Relaxed structures from a DFT study of CNH adsorbed on Si-terminated HfSi(210) (axes b < c < a)

They can include metastable forms and reference structures, such as a clean host or a free molecule. Learned potentials proposed many of the starting structures, and made any amorphous part.

A slab (CHHf24NSi24), relaxed in rev-vdW-DF2 with the first 20 atoms held:
51
Lattice="11.48 0 0 -4.7718 9.3161 0 0 0 22.5" pbc="T T F"
Si 0.788 1.233 6
Si 4.815 4.577 6
Si -1.598 5.891 6
Si 2.429 9.235 6
Hf 9.566 1.217 6.156
Hf 3.223 2.393 6.156
Hf 7.18 5.875 6.156
Hf 0.837 7.051 6.156
Hf 6.514 2.595 6.669
Hf 0.172 3.771 6.669
Hf 4.129 7.253 6.669
Hf -2.214 8.428 6.669
Si 4.923 0.411 6.825
Si 8.95 3.754 6.825
Si 2.537 5.069 6.825
Si 6.564 8.412 6.825
Si 2.329 3.303 8.543
Si 7.395 4.618 8.543
Si -0.057 7.961 8.543
Si 5.009 9.276 8.543
Hf 2.296 9.276 8.745
Hf 0.737 1.112 8.759
Hf 4.683 4.605 8.761
Hf -1.643 5.766 8.751
Hf 4.03 1.344 9.219
Hf 9.176 2.482 9.249
Hf 1.644 5.994 9.225
Si 0.074 3.763 9.344
Hf 6.8 7.147 9.256
Si 4.078 7.173 9.338
Si 6.463 2.529 9.387
Si -2.308 8.427 9.354
Hf 2.24 3.372 11.168
Hf 7.384 4.537 11.193
Si 2.618 7.921 11.194
Hf 5.013 9.19 11.189
Si -2.527 6.741 11.347
Hf -0.122 8.059 11.31
Si -0.136 2.091 11.362
Si 4.982 3.33 11.38
Hf 1.574 0.079 11.63
Hf -0.776 4.754 11.62
Hf 4.363 5.895 11.619
Hf 6.764 1.21 11.788
Si 3.872 1.293 11.96
Si 9.077 2.566 12.069
Si 1.633 5.863 12.057
Si 6.654 7.19 12.071
C 0.717 9.004 13.041
N 6.303 0.402 13.748
H 6.454 0.299 14.754

A slab (CHHf24NSi24), relaxed in rev-vdW-DF2 with the first 20 atoms held:
51
Lattice="11.48 0 0 -4.7718 9.3161 0 0 0 22.5" pbc="T T F"
Si 0.788 1.233 6
Si 4.815 4.577 6
Si -1.598 5.891 6
Si 2.429 9.235 6
Hf 9.566 1.217 6.156
Hf 3.223 2.393 6.156
Hf 7.18 5.875 6.156
Hf 0.837 7.051 6.156
Hf 6.514 2.595 6.669
Hf 0.172 3.771 6.669
Hf 4.129 7.253 6.669
Hf -2.214 8.428 6.669
Si 4.923 0.411 6.825
Si 8.95 3.754 6.825
Si 2.537 5.069 6.825
Si 6.564 8.412 6.825
Si 2.329 3.303 8.543
Si 7.395 4.618 8.543
Si -0.057 7.961 8.543
Si 5.009 9.276 8.543
Hf 2.312 9.294 8.746
Hf 0.731 1.111 8.763
Hf 4.692 4.587 8.753
Hf -1.655 5.77 8.755
Hf 9.172 2.487 9.246
Hf 1.642 5.967 9.218
Hf 6.799 7.137 9.245
Hf 4.035 1.34 9.253
Si 0.067 3.751 9.343
Si 4.077 7.161 9.329
Si -2.317 8.421 9.343
Si 6.465 2.518 9.423
Si 2.392 7.874 11.044
Hf 2.244 3.347 11.188
Hf 7.354 4.564 11.195
Hf -0.213 7.991 11.178
Hf 4.927 9.209 11.222
Si -2.543 6.742 11.346
Si -0.148 2.093 11.357
Si 4.967 3.321 11.397
Hf 1.593 0.097 11.631
Hf -0.822 4.756 11.602
Hf 4.294 6.031 11.721
Hf 6.835 1.137 11.778
Si 9.054 2.655 12.005
Si 4.01 1.2 12.085
Si 1.526 5.812 12.068
Si 6.705 7.214 12.058
C 3.707 7.832 12.665
N 3.429 9.111 13.074
H 8.581 0.049 13.997

A slab (CHHf24NSi24), relaxed in rev-vdW-DF2 with the first 20 atoms held:
51
Lattice="11.48 0 0 -4.7718 9.3161 0 0 0 22.5" pbc="T T F"
Si 0.788 1.233 6
Si 4.815 4.577 6
Si -1.598 5.891 6
Si 2.429 9.235 6
Hf 9.566 1.217 6.156
Hf 3.223 2.393 6.156
Hf 7.18 5.875 6.156
Hf 0.837 7.051 6.156
Hf 6.514 2.595 6.669
Hf 0.172 3.771 6.669
Hf 4.129 7.253 6.669
Hf -2.214 8.428 6.669
Si 4.923 0.411 6.825
Si 8.95 3.754 6.825
Si 2.537 5.069 6.825
Si 6.564 8.412 6.825
Si 2.329 3.303 8.543
Si 7.395 4.618 8.543
Si -0.057 7.961 8.543
Si 5.009 9.276 8.543
Hf -1.644 5.77 8.748
Hf 2.299 9.31 8.72
Hf 0.736 1.108 8.765
Hf 4.689 4.612 8.775
Hf 4.031 1.351 9.241
Hf 9.185 2.487 9.241
Hf 1.626 5.971 9.197
Si 0.076 3.752 9.341
Hf 6.803 7.133 9.255
Si -2.311 8.425 9.336
Si 6.469 2.53 9.423
Si 4.081 7.168 9.37
Si 2.425 7.941 11.031
Hf 2.266 3.368 11.18
Hf 7.391 4.562 11.198
Hf -0.193 8.016 11.171
Si -2.494 6.735 11.325
Hf 5.012 9.168 11.25
Si -0.122 2.084 11.355
Si 4.981 3.377 11.41
Hf 1.643 0.105 11.631
Hf -0.768 4.757 11.607
Hf 6.859 1.126 11.768
Hf 4.348 6.041 11.752
Si 9.086 2.631 12.018
Si 1.59 5.867 12.045
Si 4.033 1.229 12.076
Si 6.802 7.193 12.064
C 3.199 8.837 12.656
N 4.122 7.906 13.073
H 4.537 8.085 13.997

A slab (CHHf24NSi24), relaxed in rev-vdW-DF2 with the first 20 atoms held:
51
Lattice="11.48 0 0 -4.7718 9.3161 0 0 0 22.5" pbc="T T F"
Si 0.788 1.233 6
Si 4.815 4.577 6
Si -1.598 5.891 6
Si 2.429 9.235 6
Hf 9.566 1.217 6.156
Hf 3.223 2.393 6.156
Hf 7.18 5.875 6.156
Hf 0.837 7.051 6.156
Hf 6.514 2.595 6.669
Hf 0.172 3.771 6.669
Hf 4.129 7.253 6.669
Hf -2.214 8.428 6.669
Si 4.923 0.411 6.825
Si 8.95 3.754 6.825
Si 2.537 5.069 6.825
Si 6.564 8.412 6.825
Si 2.329 3.303 8.543
Si 7.395 4.618 8.543
Si -0.057 7.961 8.543
Si 5.009 9.276 8.543
Hf 4.687 4.627 8.731
Hf 0.74 1.115 8.757
Hf -1.657 5.766 8.772
Hf 2.304 9.273 8.759
Hf 4.027 1.329 9.213
Hf 9.186 2.479 9.249
Hf 1.648 5.997 9.245
Hf 6.789 7.139 9.241
Si 6.46 2.526 9.349
Si 0.075 3.764 9.35
Si -2.31 8.414 9.343
Si 4.065 7.187 9.395
Hf 2.234 3.347 11.177
Si 4.92 3.254 11.178
Hf -0.133 8.008 11.178
Hf 4.978 9.211 11.188
Hf 7.321 4.542 11.333
Si -0.139 2.081 11.357
Si -2.51 6.751 11.39
Si 2.576 7.98 11.372
Hf 1.631 0.124 11.612
Hf 6.765 1.246 11.62
Hf -0.77 4.75 11.635
Hf 4.391 5.857 11.779
Si 6.71 7.331 11.963
Si 4.019 1.214 12.06
Si 9.074 2.53 12.072
Si 1.598 5.861 12.075
C 6.086 4.809 13.054
N 5.046 5.139 13.737
H 4.894 4.906 14.721
